Relaxed structures from a DFT study of interstitial H in a stack of amorphous SiO2 between Ru(0001) electrodes with 1.1 more O per nm²

They can include metastable forms and reference structures, such as a clean host or a free molecule. Learned potentials proposed many of the starting structures, and made any amorphous part.

A periodic cell (HO74Ru75Si36, net moment 1 μB), relaxed in r2SCAN:
186
Lattice="9.7515 0 0 0.3751 9.7442 0 0.5397 -0.2174 29.5115" pbc="T T T"
Ru 9.441 0.5 0.041
Ru 7.551 2.511 0.026
Ru 3.076 3.82 0.01
Ru 5.698 4.449 0.029
Ru 1.236 5.756 0.029
Ru 3.773 6.34 0.002
Ru 6.451 7.008 0.041
Ru 9.078 7.694 0.048
Ru 4.575 8.927 0.036
Ru 1.937 8.372 0.076
Ru 7.201 9.612 0.052
Ru 6.432 1.417 2.044
Ru 1.935 2.715 2.035
Ru 4.559 3.353 2.048
Ru 1.182 0.127 2.088
Ru 3.806 0.763 2.05
Ru 9.07 2.055 2.074
Ru 7.185 4.011 2.067
Ru 9.813 4.651 2.073
Ru 2.691 5.301 2.096
Ru 5.318 5.957 2.062
Ru 7.929 6.608 2.075
Ru 0.778 7.235 2.112
Ru 3.455 7.894 2.101
Ru 6.075 8.55 2.091
Ru 8.701 9.202 2.088
Ru 9.443 0.557 4.219
Ru 2.332 1.208 4.213
Ru 4.951 1.844 4.206
Ru 7.568 2.492 4.222
Ru 0.449 3.145 4.226
Ru 3.073 3.787 4.218
Ru 5.697 4.441 4.22
Ru 8.328 5.091 4.217
Ru 1.195 5.732 4.221
Ru 3.832 6.389 4.222
Ru 6.446 7.035 4.235
Ru 9.075 7.69 4.238
Ru 1.944 8.338 4.218
Ru 4.575 8.999 4.217
Ru 7.194 9.647 4.226
Ru 1.198 0.111 6.355
Ru 3.822 0.762 6.362
Ru 6.442 1.413 6.389
Ru 9.074 2.062 6.362
Ru 1.943 2.71 6.364
Ru 4.573 3.357 6.375
Ru 7.194 4.01 6.362
Ru 9.818 4.658 6.369
Ru 2.697 5.31 6.378
Ru 5.311 5.953 6.367
Ru 7.953 6.588 6.356
Ru 0.839 7.259 6.354
Ru 3.444 7.912 6.363
Ru 6.061 8.558 6.362
Ru 8.706 9.214 6.355
Ru 9.466 0.578 8.409
Ru 2.325 1.206 8.423
Ru 4.941 1.86 8.419
Ru 7.562 2.473 8.416
Ru 0.478 3.133 8.419
Ru 3.062 3.796 8.42
Ru 5.669 4.414 8.421
Ru 8.307 5.061 8.443
Ru 1.245 5.743 8.42
Ru 3.809 6.4 8.421
Ru 6.48 7.086 8.418
Ru 9.053 7.727 8.397
Ru 1.962 8.354 8.421
Ru 4.533 8.99 8.421
Ru 7.21 9.659 8.424
O 7.789 7.808 10.075
O 8.096 5.176 10.416
Si 8.078 6.602 11.161
O 9.534 6.856 11.867
O 6.853 6.673 12.221
O 5.508 8.928 12.629
O 2.684 0.561 12.867
O 4.289 6.536 12.995
Si 5.692 7.355 13.085
O 1.818 5.631 13.153
Si 0.699 6.83 13.188
O 1.516 8.21 13.388
Si 4.198 0.22 13.456
O 4.949 1.592 13.89
Si 3.293 5.59 13.865
O 4.029 4.142 14.001
Si 2.382 9.362 14.064
O 9.409 6.778 14.431
O 6.174 7.308 14.616
O 0.41 2.731 14.732
O 7.96 4.452 14.748
O 3.895 9.029 14.659
Si 4.37 2.796 14.844
O 1.186 0.366 15.239
O 2.981 2.265 15.444
O 2.969 6.151 15.357
Si 8.682 5.802 15.458
Si 9.032 3.521 15.562
Si 1.453 1.905 15.682
O 5.391 3.023 16.086
O 9.762 4.857 16.235
Si 6.267 7.241 16.209
O 7.708 6.556 16.485
O 8.489 2.531 16.751
Si 3.445 6.542 16.836
O 6.272 8.733 16.806
O 5.072 6.364 16.874
O 1.185 2.309 17.239
O 3.114 8.09 17.201
H 9.485 8.913 17.308
Si 5.621 2.738 17.674
O 6.296 1.288 17.965
Si 9.534 2.59 18.036
O 2.673 5.687 17.993
Si 6.197 9.519 18.21
O 4.177 2.831 18.402
O 6.576 3.835 18.354
O 4.302 -0.124 18.74
O 9.19 4.022 18.737
Si 3.399 8.659 18.694
O 2.133 9.524 19.124
O 9.575 1.519 19.253
Si 7.716 4.451 19.299
O 7.396 6.03 19.318
O 7.036 8.703 19.315
Si 2.81 5.993 19.603
O 3.699 7.367 19.657
Si 3.633 3.071 19.9
Si 1.188 1.007 19.994
O 2.25 2.241 20.107
Si 7.542 7.417 20.129
O 3.428 4.646 20.214
O 9.109 7.635 20.384
O 1.538 6.342 20.52
O 7.7 3.851 20.807
O 4.795 2.662 20.967
O 0.831 0.384 21.424
Si 10.051 6.834 21.418
O 6.785 7.231 21.556
O 9.366 5.506 22.046
Si 8.481 4.158 22.182
O 3.596 1.034 22.476
Si 4.66 2.254 22.515
O 10.272 7.882 22.634
O 9.401 2.912 22.686
Si 1.279 9.31 22.807
Si 6.696 7.874 23.034
O 7.752 9.135 23.09
O 5.99 1.632 23.179
O 5.221 8.496 23.228
O 7.34 4.357 23.3
O 2.7 8.728 23.296
O 4.145 3.498 23.426
Si 4.046 9.54 23.513
O 0.538 0.703 23.92
Si 6.942 0.645 24.034
Si 9.51 2.116 24.108
O 6.936 6.762 24.191
O 8.06 1.627 24.628
Si 7.057 5.203 24.639
Si 4.195 4.127 24.919
O 3.784 0.526 24.955
O 3.251 5.414 25.085
O 10.106 3.127 25.232
O 6.274 -0.156 25.259
O 5.698 4.598 25.285
O 8.232 4.98 25.716
O 3.621 2.992 25.964
Si 9.63 4.341 26.241
O 0.934 5.579 26.209
Si 3.806 1.436 26.277
O 2.706 7.679 26.308
Si 2.475 6.053 26.365
Si 5.955 -0.188 26.829
O 5.258 1.311 27.075
O 2.714 0.617 27.198
O 5.041 8.571 27.227
Si 3.329 8.67 27.468
O 7.678 9.22 27.577
O 9.47 3.746 27.748
O 3.047 5.469 27.784
Ru 2.807 0.982 29.503
Ru 5.454 1.654 29.483
Ru 0.929 2.95 29.502
Ru 8.862 4.849 29.5

A periodic cell (HO74Ru75Si36), relaxed in r2SCAN:
186
Lattice="9.7515 0 0 0.3751 9.7442 0 0.5397 -0.2174 29.5115" pbc="T T T"
Ru 9.449 0.463 0.049
Ru 2.275 1.166 0.001
Ru 7.549 2.459 0.04
Ru 3.089 3.765 0.026
Ru 5.704 4.405 0.037
Ru 1.244 5.715 0.029
Ru 3.786 6.293 0.002
Ru 6.455 6.963 0.045
Ru 4.584 8.888 0.035
Ru 7.21 9.571 0.049
Ru 9.083 7.653 0.051
Ru 1.944 8.331 0.071
Ru 1.938 2.673 2.046
Ru 1.188 0.082 2.095
Ru 3.811 0.717 2.062
Ru 6.44 1.372 2.056
Ru 9.074 2.012 2.083
Ru 4.565 3.311 2.062
Ru 7.193 3.966 2.073
Ru 9.82 4.609 2.076
Ru 2.696 5.259 2.102
Ru 5.321 5.915 2.068
Ru 7.935 6.562 2.074
Ru 0.785 7.193 2.115
Ru 3.461 7.851 2.104
Ru 6.078 8.507 2.094
Ru 8.705 9.157 2.093
Ru 9.447 0.513 4.226
Ru 2.334 1.164 4.221
Ru 4.955 1.801 4.216
Ru 7.571 2.45 4.231
Ru 0.451 3.103 4.234
Ru 3.075 3.745 4.227
Ru 5.703 4.399 4.227
Ru 8.332 5.048 4.224
Ru 1.198 5.689 4.226
Ru 3.835 6.347 4.228
Ru 6.451 6.991 4.24
Ru 9.079 7.647 4.242
Ru 1.948 8.294 4.223
Ru 4.578 8.954 4.223
Ru 7.198 9.603 4.231
Ru 1.2 0.068 6.36
Ru 3.823 0.718 6.364
Ru 6.445 1.37 6.395
Ru 9.077 2.018 6.368
Ru 1.945 2.667 6.37
Ru 4.576 3.315 6.379
Ru 7.197 3.969 6.369
Ru 9.819 4.615 6.377
Ru 2.698 5.268 6.381
Ru 5.314 5.91 6.373
Ru 7.956 6.546 6.36
Ru 0.839 7.215 6.362
Ru 3.446 7.869 6.367
Ru 6.062 8.515 6.364
Ru 8.708 9.169 6.359
Ru 9.467 0.535 8.416
Ru 2.326 1.164 8.431
Ru 4.943 1.816 8.426
Ru 7.562 2.429 8.423
Ru 0.479 3.088 8.425
Ru 3.061 3.753 8.428
Ru 5.67 4.37 8.426
Ru 1.247 5.701 8.425
Ru 3.809 6.357 8.428
Ru 6.475 7.041 8.42
Ru 9.055 7.68 8.406
Ru 1.965 8.309 8.427
Ru 4.533 8.945 8.426
Ru 7.209 9.621 8.425
Ru 8.307 5.014 8.456
O 7.778 7.772 10.107
O 8.069 5.108 10.467
Si 8.068 6.55 11.143
O 9.525 6.808 11.881
O 6.891 6.658 12.286
O 5.541 8.946 12.665
O 2.697 0.573 12.854
O 4.297 6.571 13.013
Si 5.72 7.363 13.085
O 1.822 5.623 13.2
Si 0.697 6.817 13.167
O 1.526 8.195 13.361
Si 4.205 0.227 13.454
O 4.921 1.601 13.944
Si 3.308 5.617 13.861
O 4.039 4.169 14.017
Si 2.384 9.352 14.012
O 9.443 6.798 14.457
O 6.148 7.329 14.648
O 10.058 2.722 14.719
O 3.878 9.046 14.663
O 7.894 4.503 14.771
Si 4.327 2.819 14.851
O 1.165 0.358 15.189
O 2.901 2.342 15.443
O 3.014 6.172 15.379
Si 8.952 3.544 15.548
Si 8.677 5.837 15.457
Si 1.388 1.9 15.601
O 5.316 3.04 16.126
O 9.738 4.842 16.222
Si 6.296 7.309 16.224
O 7.729 6.607 16.503
O 8.437 2.557 16.761
Si 3.461 6.603 16.839
O 6.335 8.813 16.813
O 5.084 6.498 16.966
O 1.104 2.142 17.23
O 3.078 8.165 17.198
Si 5.586 2.795 17.704
H 1.646 0.688 18.003
O 6.298 1.365 18.018
Si 9.476 2.64 18.032
O 2.686 5.787 18.024
Si 6.258 9.576 18.225
O 6.54 3.92 18.334
O 4.152 2.868 18.47
O 9.163 4.082 18.703
Si 3.426 8.74 18.651
O 4.346 -0.106 18.752
O 1.817 0.168 18.844
O 9.576 1.642 19.331
Si 7.687 4.526 19.282
O 7.393 6.107 19.286
O 7.095 8.776 19.33
Si 2.764 6.069 19.638
O 3.448 7.572 19.751
Si 3.692 3.206 19.981
Si 1.194 1.228 20.094
Si 7.563 7.465 20.145
O 2.24 2.443 20.203
O 3.561 4.802 20.216
O 9.137 7.652 20.384
O 1.464 6.217 20.547
O 7.669 3.905 20.77
O 4.821 2.735 21.022
O 1.027 0.221 21.286
Si 10.019 6.816 21.451
O 6.788 7.258 21.542
O 9.279 5.536 22.084
Si 8.415 4.166 22.183
O 3.65 1.001 22.415
Si 4.686 2.245 22.564
O 9.359 2.906 22.602
O 10.305 7.885 22.622
Si 1.349 9.286 22.789
Si 6.713 7.87 23.052
O 7.78 9.12 23.08
O 6.034 1.616 23.167
O 5.238 8.485 23.216
O 7.271 4.321 23.287
O 2.745 8.716 23.304
O 4.134 3.463 23.465
Si 4.087 9.548 23.521
O 0.58 0.762 23.761
Si 6.971 0.623 24.051
Si 9.524 2.146 24.058
O 6.948 6.73 24.164
O 8.113 1.597 24.605
Si 7.037 5.175 24.649
O 3.812 0.601 24.904
Si 4.169 4.124 24.963
O 10.137 3.168 25.135
O 3.242 5.421 25.058
O 6.286 -0.183 25.245
O 5.682 4.59 25.297
O 8.24 4.942 25.668
O 3.599 2.994 25.994
O 0.918 5.623 26.115
Si 9.661 4.355 26.215
Si 3.813 1.434 26.298
Si 2.461 6.078 26.348
O 2.71 7.697 26.267
Si 6.337 9.537 26.839
O 5.279 1.303 27.034
O 2.711 0.59 27.152
O 5.042 8.557 27.174
Si 3.333 8.65 27.475
O 7.701 9.213 27.55
O 9.535 3.742 27.692
O 3.012 5.47 27.744
Ru 5.467 1.618 29.502
Ru 0.944 2.905 29.508
Ru 8.871 4.806 29.497

A periodic cell (HO74Ru75Si36, net moment 1 μB), relaxed in r2SCAN:
186
Lattice="9.7515 0 0 0.3751 9.7442 0 0.5397 -0.2174 29.5115" pbc="T T T"
Ru 9.442 0.496 0.042
Ru 7.552 2.506 0.027
Ru 3.077 3.816 0.011
Ru 5.699 4.445 0.03
Ru 1.238 5.752 0.03
Ru 3.774 6.336 0.002
Ru 6.452 7.004 0.042
Ru 9.079 7.69 0.048
Ru 4.576 8.923 0.036
Ru 1.939 8.368 0.076
Ru 7.202 9.608 0.052
Ru 6.433 1.413 2.045
Ru 1.936 2.711 2.036
Ru 4.56 3.349 2.049
Ru 1.183 0.122 2.089
Ru 3.807 0.758 2.051
Ru 9.071 2.051 2.075
Ru 7.186 4.006 2.068
Ru 9.814 4.647 2.074
Ru 2.692 5.296 2.097
Ru 5.319 5.953 2.063
Ru 7.93 6.604 2.075
Ru 0.779 7.231 2.112
Ru 3.456 7.89 2.101
Ru 6.076 8.546 2.092
Ru 8.702 9.197 2.089
Ru 9.444 0.552 4.22
Ru 2.333 1.203 4.214
Ru 4.952 1.84 4.207
Ru 7.569 2.488 4.223
Ru 0.45 3.14 4.226
Ru 3.074 3.782 4.219
Ru 5.698 4.437 4.221
Ru 8.329 5.087 4.218
Ru 1.196 5.727 4.222
Ru 3.833 6.385 4.222
Ru 6.448 7.03 4.236
Ru 9.076 7.686 4.239
Ru 1.945 8.334 4.218
Ru 4.576 8.995 4.218
Ru 7.195 9.643 4.227
Ru 1.199 0.106 6.355
Ru 3.823 0.757 6.362
Ru 6.444 1.408 6.39
Ru 9.076 2.058 6.363
Ru 1.944 2.706 6.365
Ru 4.574 3.352 6.375
Ru 7.195 4.006 6.363
Ru 9.818 4.653 6.37
Ru 2.698 5.305 6.379
Ru 5.312 5.949 6.368
Ru 7.954 6.583 6.356
Ru 0.84 7.254 6.355
Ru 3.445 7.908 6.364
Ru 6.062 8.553 6.363
Ru 8.707 9.209 6.355
Ru 9.467 0.573 8.409
Ru 2.326 1.201 8.423
Ru 4.942 1.856 8.42
Ru 7.563 2.468 8.417
Ru 0.479 3.128 8.419
Ru 3.063 3.791 8.421
Ru 5.67 4.409 8.422
Ru 8.308 5.057 8.445
Ru 1.246 5.738 8.421
Ru 3.81 6.395 8.421
Ru 6.481 7.082 8.418
Ru 9.054 7.722 8.397
Ru 1.963 8.349 8.421
Ru 4.534 8.985 8.422
Ru 7.212 9.654 8.425
O 7.788 7.809 10.075
O 8.094 5.178 10.418
Si 8.077 6.604 11.162
O 9.533 6.858 11.867
O 6.852 6.677 12.222
O 5.506 8.932 12.629
O 2.683 0.565 12.867
O 4.288 6.54 12.996
Si 5.69 7.359 13.086
O 1.817 5.635 13.154
Si 0.698 6.833 13.188
O 1.514 8.214 13.387
Si 4.196 0.224 13.456
O 4.947 1.596 13.891
Si 3.292 5.594 13.866
O 4.027 4.146 14.002
Si 2.381 9.366 14.064
O 9.408 6.782 14.431
O 6.172 7.312 14.617
O 0.407 2.735 14.733
O 7.958 4.456 14.749
O 3.892 9.033 14.659
Si 4.368 2.8 14.845
O 1.184 0.369 15.239
O 2.979 2.27 15.444
O 2.968 6.154 15.359
Si 8.68 5.806 15.459
Si 9.03 3.525 15.564
Si 1.451 1.909 15.683
O 5.388 3.026 16.088
O 9.76 4.861 16.235
Si 6.266 7.245 16.21
O 7.707 6.56 16.485
O 8.487 2.535 16.752
Si 3.445 6.544 16.838
O 6.27 8.736 16.809
O 5.072 6.366 16.875
O 1.183 2.312 17.24
O 3.114 8.092 17.203
H 9.441 8.997 17.27
Si 5.619 2.741 17.675
O 6.294 1.292 17.967
Si 9.531 2.593 18.037
O 2.673 5.689 17.995
Si 6.195 9.522 18.213
O 4.174 2.834 18.404
O 6.573 3.838 18.355
O 4.301 -0.121 18.743
O 9.188 4.025 18.738
Si 3.397 8.662 18.695
O 2.131 9.528 19.124
O 9.573 1.523 19.255
Si 7.713 4.454 19.3
O 7.393 6.034 19.319
O 7.036 8.707 19.317
Si 2.809 5.995 19.605
O 3.696 7.371 19.66
Si 3.632 3.073 19.902
Si 1.187 1.01 19.995
O 2.248 2.244 20.109
Si 7.541 7.42 20.131
O 3.428 4.649 20.216
O 9.108 7.637 20.386
O 1.536 6.342 20.522
O 7.698 3.855 20.809
O 4.794 2.664 20.969
O 0.831 0.385 21.425
Si 10.05 6.836 21.419
O 6.783 7.234 21.557
O 9.364 5.509 22.049
Si 8.479 4.161 22.184
O 3.597 1.035 22.478
Si 4.66 2.255 22.516
O 10.271 7.885 22.635
O 9.4 2.913 22.686
Si 1.279 9.312 22.808
Si 6.696 7.876 23.036
O 7.752 9.136 23.09
O 5.991 1.634 23.18
O 5.221 8.497 23.231
O 7.339 4.358 23.302
O 2.699 8.73 23.297
O 4.146 3.499 23.428
Si 4.046 9.541 23.515
O 0.539 0.706 23.92
Si 6.943 0.647 24.035
Si 9.51 2.118 24.108
O 6.937 6.763 24.192
O 8.06 1.628 24.628
Si 7.057 5.204 24.641
Si 4.195 4.128 24.921
O 3.784 0.527 24.956
O 3.251 5.414 25.085
O 10.107 3.13 25.231
O 6.274 -0.154 25.26
O 5.698 4.601 25.287
O 8.232 4.981 25.718
O 3.622 2.993 25.966
Si 9.631 4.343 26.241
O 0.933 5.582 26.209
Si 3.807 1.436 26.279
O 2.707 7.68 26.308
Si 2.475 6.054 26.365
Si 5.956 -0.188 26.83
O 5.258 1.311 27.078
O 2.715 0.617 27.199
O 5.042 8.57 27.227
Si 3.33 8.669 27.469
O 7.68 9.22 27.577
O 9.473 3.746 27.747
O 3.047 5.47 27.784
Ru 2.808 0.978 29.504
Ru 5.456 1.65 29.484
Ru 0.93 2.946 29.503
Ru 8.863 4.845 29.501

A periodic cell (HO74Ru75Si36), relaxed in r2SCAN:
186
Lattice="9.7515 0 0 0.3751 9.7442 0 0.5397 -0.2174 29.5115" pbc="T T T"
Ru 9.451 0.487 0.043
Ru 7.553 2.487 0.033
Ru 3.091 3.79 0.017
Ru 5.705 4.428 0.033
Ru 1.246 5.737 0.026
Ru 3.787 6.315 -0.002
Ru 6.461 6.988 0.042
Ru 9.086 7.677 0.047
Ru 4.587 8.912 0.03
Ru 7.211 9.595 0.038
Ru 1.946 8.352 0.066
Ru 6.442 1.395 2.048
Ru 1.941 2.695 2.038
Ru 1.191 0.107 2.089
Ru 3.814 0.742 2.054
Ru 9.078 2.036 2.078
Ru 4.568 3.334 2.055
Ru 7.194 3.992 2.071
Ru 9.823 4.634 2.075
Ru 2.699 5.284 2.098
Ru 5.323 5.94 2.064
Ru 7.937 6.59 2.075
Ru 0.788 7.217 2.111
Ru 3.464 7.875 2.099
Ru 6.082 8.532 2.088
Ru 8.708 9.183 2.087
Ru 9.451 0.538 4.221
Ru 2.338 1.189 4.215
Ru 4.959 1.825 4.21
Ru 7.575 2.475 4.225
Ru 0.455 3.128 4.23
Ru 3.078 3.77 4.221
Ru 5.706 4.424 4.223
Ru 8.335 5.073 4.221
Ru 1.203 5.714 4.223
Ru 3.839 6.372 4.223
Ru 6.455 7.016 4.236
Ru 9.083 7.672 4.238
Ru 1.952 8.319 4.218
Ru 4.582 8.979 4.218
Ru 7.202 9.628 4.226
Ru 1.205 0.093 6.355
Ru 3.827 0.743 6.359
Ru 6.45 1.395 6.389
Ru 9.081 2.044 6.363
Ru 1.95 2.692 6.366
Ru 4.581 3.34 6.372
Ru 7.201 3.994 6.365
Ru 9.822 4.641 6.372
Ru 2.703 5.293 6.377
Ru 5.32 5.936 6.37
Ru 7.96 6.572 6.357
Ru 0.843 7.241 6.358
Ru 3.451 7.896 6.362
Ru 6.068 8.54 6.36
Ru 8.713 9.195 6.355
Ru 9.473 0.56 8.412
Ru 2.332 1.188 8.426
Ru 4.948 1.842 8.422
Ru 7.567 2.455 8.418
Ru 0.486 3.112 8.421
Ru 3.069 3.78 8.423
Ru 5.673 4.398 8.421
Ru 1.254 5.724 8.42
Ru 3.816 6.384 8.424
Ru 6.482 7.062 8.421
Ru 9.061 7.708 8.402
Ru 1.97 8.335 8.423
Ru 4.54 8.97 8.421
Ru 7.213 9.65 8.419
Ru 8.32 5.04 8.454
O 7.794 7.792 10.116
O 8.199 5.134 10.48
Si 8.099 6.573 11.144
O 9.505 6.902 11.964
O 6.862 6.615 12.239
O 5.589 8.928 12.74
O 2.739 0.56 12.924
O 4.295 6.593 13.108
Si 5.742 7.333 13.088
O 1.797 5.664 13.246
Si 0.691 6.878 13.235
Si 4.249 0.226 13.511
O 1.535 8.229 13.494
Si 3.286 5.616 13.914
O 4.98 1.609 13.953
O 4.041 4.176 14.028
Si 2.425 9.385 14.119
O 9.399 6.855 14.528
O 6.305 7.222 14.637
O 3.936 9.052 14.738
O 0.422 2.814 14.796
O 7.937 4.49 14.82
Si 4.388 2.833 14.863
O 1.212 0.422 15.268
O 2.962 6.133 15.435
O 3 2.325 15.485
Si 8.679 5.825 15.47
Si 9.021 3.546 15.635
Si 1.476 1.955 15.71
O 5.405 3.081 16.114
Si 6.16 7.34 16.199
O 9.695 4.913 16.343
O 7.664 6.591 16.617
O 8.493 2.534 16.8
O 6.272 8.824 16.764
O 5.052 6.435 16.929
Si 3.399 6.561 16.905
O 1.201 2.333 17.274
O 3.098 8.114 17.262
H 7.738 6.359 17.629
Si 5.613 2.789 17.698
O 6.305 1.344 17.991
Si 9.554 2.559 18.079
O 2.652 5.712 18.072
Si 6.224 9.57 18.21
O 4.174 2.871 18.425
O 6.584 3.9 18.357
O 4.35 -0.135 18.774
O 9.212 3.985 18.794
Si 3.426 8.67 18.756
O 7.56 6.094 19.117
O 7.144 8.701 19.206
O 2.179 9.544 19.193
O 9.579 1.474 19.269
Si 7.746 4.453 19.315
Si 2.831 6.012 19.689
O 3.746 7.371 19.698
Si 3.634 3.079 19.939
Si 1.195 1.013 20.057
O 2.23 2.274 20.122
Si 7.616 7.45 20.098
O 3.452 4.656 20.261
O 9.169 7.629 20.397
O 1.586 6.379 20.626
O 7.647 3.991 20.837
O 4.806 2.642 20.965
O 0.794 0.38 21.457
Si 10.071 6.851 21.502
O 6.787 7.201 21.452
O 9.37 5.516 22.08
Si 8.473 4.175 22.23
O 3.576 1.013 22.419
Si 4.643 2.23 22.524
O 9.373 2.888 22.637
O 10.223 7.914 22.7
Si 1.267 9.329 22.862
Si 6.665 7.853 22.963
O 7.715 9.114 22.998
O 5.186 8.467 23.094
O 5.973 1.595 23.161
O 7.339 4.324 23.341
O 2.689 8.712 23.269
O 4.128 3.487 23.4
Si 4.041 9.523 23.474
O 0.571 0.747 23.945
Si 6.924 0.594 24.012
Si 9.484 2.135 24.105
O 6.891 6.734 24.097
O 8.048 1.58 24.579
Si 7.013 5.206 24.658
O 3.808 0.519 24.887
Si 4.144 4.116 24.911
O 3.196 5.396 25.043
O 10.031 3.2 25.177
O 6.655 9.492 25.208
O 5.648 4.604 25.266
O 8.183 5.042 25.732
O 3.584 2.957 25.916
O 0.893 5.635 26.145
Si 3.81 1.404 26.246
Si 9.596 4.4 26.244
Si 2.447 6.063 26.346
O 2.717 7.68 26.264
Si 6.336 9.524 26.804
O 5.281 1.293 26.973
O 2.717 0.585 27.138
O 5.046 8.55 27.182
Si 3.334 8.647 27.463
O 7.694 9.226 27.539
O 9.475 3.771 27.718
O 3.012 5.455 27.74
Ru 2.819 0.97 29.502
Ru 5.47 1.641 29.496
Ru 0.946 2.929 29.508
Ru 8.87 4.831 29.505

A periodic cell (HO74Ru75Si36), relaxed in r2SCAN:
186
Lattice="9.7515 0 0 0.3751 9.7442 0 0.5397 -0.2174 29.5115" pbc="T T T"
Ru 9.468 0.489 0.045
Ru 7.569 2.488 0.035
Ru 0.425 3.146 -0.001
Ru 3.108 3.79 0.019
Ru 5.721 4.429 0.035
Ru 1.263 5.738 0.027
Ru 3.805 6.316 0
Ru 6.478 6.99 0.043
Ru 9.101 7.677 0.049
Ru 4.602 8.913 0.031
Ru 7.227 9.597 0.034
Ru 1.962 8.352 0.068
Ru 6.46 1.396 2.049
Ru 1.958 2.696 2.041
Ru 1.207 0.108 2.091
Ru 3.83 0.743 2.057
Ru 9.094 2.037 2.081
Ru 4.584 3.335 2.057
Ru 7.211 3.992 2.073
Ru 9.84 4.635 2.077
Ru 2.716 5.285 2.1
Ru 5.339 5.942 2.066
Ru 7.954 6.591 2.076
Ru 0.804 7.219 2.113
Ru 3.481 7.876 2.101
Ru 6.099 8.534 2.088
Ru 8.724 9.184 2.087
Ru 9.467 0.539 4.223
Ru 2.355 1.19 4.218
Ru 4.976 1.826 4.212
Ru 7.592 2.477 4.227
Ru 0.472 3.129 4.232
Ru 3.095 3.771 4.223
Ru 5.723 4.426 4.224
Ru 8.353 5.075 4.223
Ru 1.22 5.715 4.225
Ru 3.856 6.373 4.225
Ru 6.472 7.019 4.238
Ru 9.099 7.674 4.24
Ru 1.969 8.321 4.219
Ru 4.6 8.981 4.22
Ru 7.219 9.629 4.228
Ru 1.222 0.094 6.357
Ru 3.844 0.745 6.36
Ru 6.467 1.397 6.391
Ru 9.098 2.045 6.365
Ru 1.967 2.693 6.367
Ru 4.598 3.342 6.374
Ru 7.218 3.996 6.367
Ru 9.839 4.642 6.375
Ru 2.72 5.295 6.379
Ru 5.336 5.937 6.37
Ru 7.977 6.573 6.359
Ru 0.86 7.243 6.36
Ru 3.468 7.897 6.364
Ru 6.084 8.542 6.362
Ru 8.73 9.196 6.357
Ru 9.49 0.562 8.414
Ru 2.349 1.19 8.428
Ru 4.965 1.844 8.423
Ru 7.584 2.457 8.42
Ru 0.502 3.114 8.423
Ru 3.086 3.781 8.425
Ru 5.691 4.399 8.422
Ru 1.27 5.727 8.422
Ru 3.833 6.385 8.425
Ru 6.499 7.067 8.421
Ru 9.078 7.709 8.406
Ru 1.987 8.336 8.425
Ru 4.556 8.972 8.423
Ru 7.23 9.65 8.422
Ru 8.334 5.043 8.456
O 7.801 7.795 10.109
O 8.175 5.143 10.473
Si 8.078 6.578 11.153
O 9.474 6.892 11.984
O 6.825 6.629 12.22
O 5.545 8.936 12.703
O 2.706 0.575 12.9
O 4.259 6.592 13.066
Si 5.702 7.344 13.075
O 1.773 5.661 13.252
Si 0.664 6.872 13.256
Si 4.216 0.234 13.485
O 1.511 8.231 13.473
O 4.959 1.614 13.926
Si 3.269 5.622 13.9
O 4.024 4.18 14.017
Si 2.394 9.394 14.094
O 9.404 6.852 14.56
O 6.23 7.248 14.622
O 3.903 9.067 14.713
O 0.428 2.838 14.793
Si 4.376 2.834 14.841
O 7.94 4.515 14.836
O 1.185 0.432 15.246
O 2.973 6.146 15.424
O 2.999 2.318 15.481
Si 8.657 5.859 15.535
Si 9.026 3.576 15.629
Si 1.471 1.959 15.693
O 5.397 3.079 16.096
Si 6.207 7.305 16.197
O 9.695 4.917 16.37
O 7.656 6.6 16.622
O 8.497 2.541 16.79
O 6.252 8.809 16.759
O 5.064 6.428 16.939
Si 3.421 6.567 16.891
O 1.209 2.322 17.267
O 3.111 8.117 17.262
Si 5.596 2.777 17.673
O 6.299 1.339 17.976
Si 9.559 2.541 18.056
O 2.662 5.717 18.06
H 7.621 6.309 18.105
Si 6.212 9.565 18.183
O 4.166 2.86 18.414
O 6.568 3.885 18.36
O 4.355 -0.137 18.793
O 9.207 3.957 18.813
Si 3.433 8.663 18.756
O 7.529 6.087 19.116
O 7.143 8.709 19.202
O 2.183 9.529 19.202
O 9.577 1.458 19.251
Si 7.738 4.38 19.317
Si 2.837 6.006 19.672
O 3.749 7.366 19.704
Si 3.629 3.072 19.927
Si 1.192 1.006 20.046
O 2.223 2.27 20.115
Si 7.61 7.506 20.133
O 3.454 4.649 20.249
O 9.169 7.597 20.381
O 1.588 6.363 20.618
O 7.622 4.027 20.855
O 4.801 2.635 20.956
O 0.777 0.386 21.45
Si 10.083 6.837 21.5
O 6.783 7.197 21.462
O 9.374 5.513 22.089
Si 8.47 4.18 22.248
O 3.571 1.007 22.413
Si 4.635 2.228 22.517
O 9.359 2.883 22.632
O 10.214 7.917 22.683
Si 1.259 9.332 22.852
Si 6.654 7.854 22.984
O 7.703 9.115 22.99
O 5.173 8.456 23.095
O 5.967 1.595 23.154
O 2.677 8.71 23.258
O 4.124 3.486 23.393
O 7.335 4.327 23.353
Si 4.03 9.52 23.471
O 0.561 0.745 23.939
Si 6.915 0.595 24.01
Si 9.476 2.133 24.105
O 6.891 6.732 24.108
O 8.039 1.579 24.577
Si 7.004 5.204 24.674
O 3.799 0.516 24.88
Si 4.132 4.113 24.907
O 3.183 5.393 25.034
O 10.023 3.205 25.169
O 6.65 9.483 25.199
O 5.634 4.605 25.267
O 8.173 5.036 25.746
O 3.572 2.951 25.906
O 0.885 5.639 26.138
Si 3.805 1.4 26.241
Si 9.596 4.4 26.247
Si 2.443 6.063 26.343
O 2.718 7.679 26.26
Si 6.336 9.525 26.801
O 5.282 1.295 26.954
O 2.717 0.58 27.135
O 5.049 8.548 27.177
Si 3.337 8.642 27.464
O 7.698 9.237 27.53
O 9.486 3.766 27.717
O 3.01 5.45 27.732
Ru 2.835 0.972 29.504
Ru 5.487 1.644 29.5
Ru 8.886 4.832 29.508
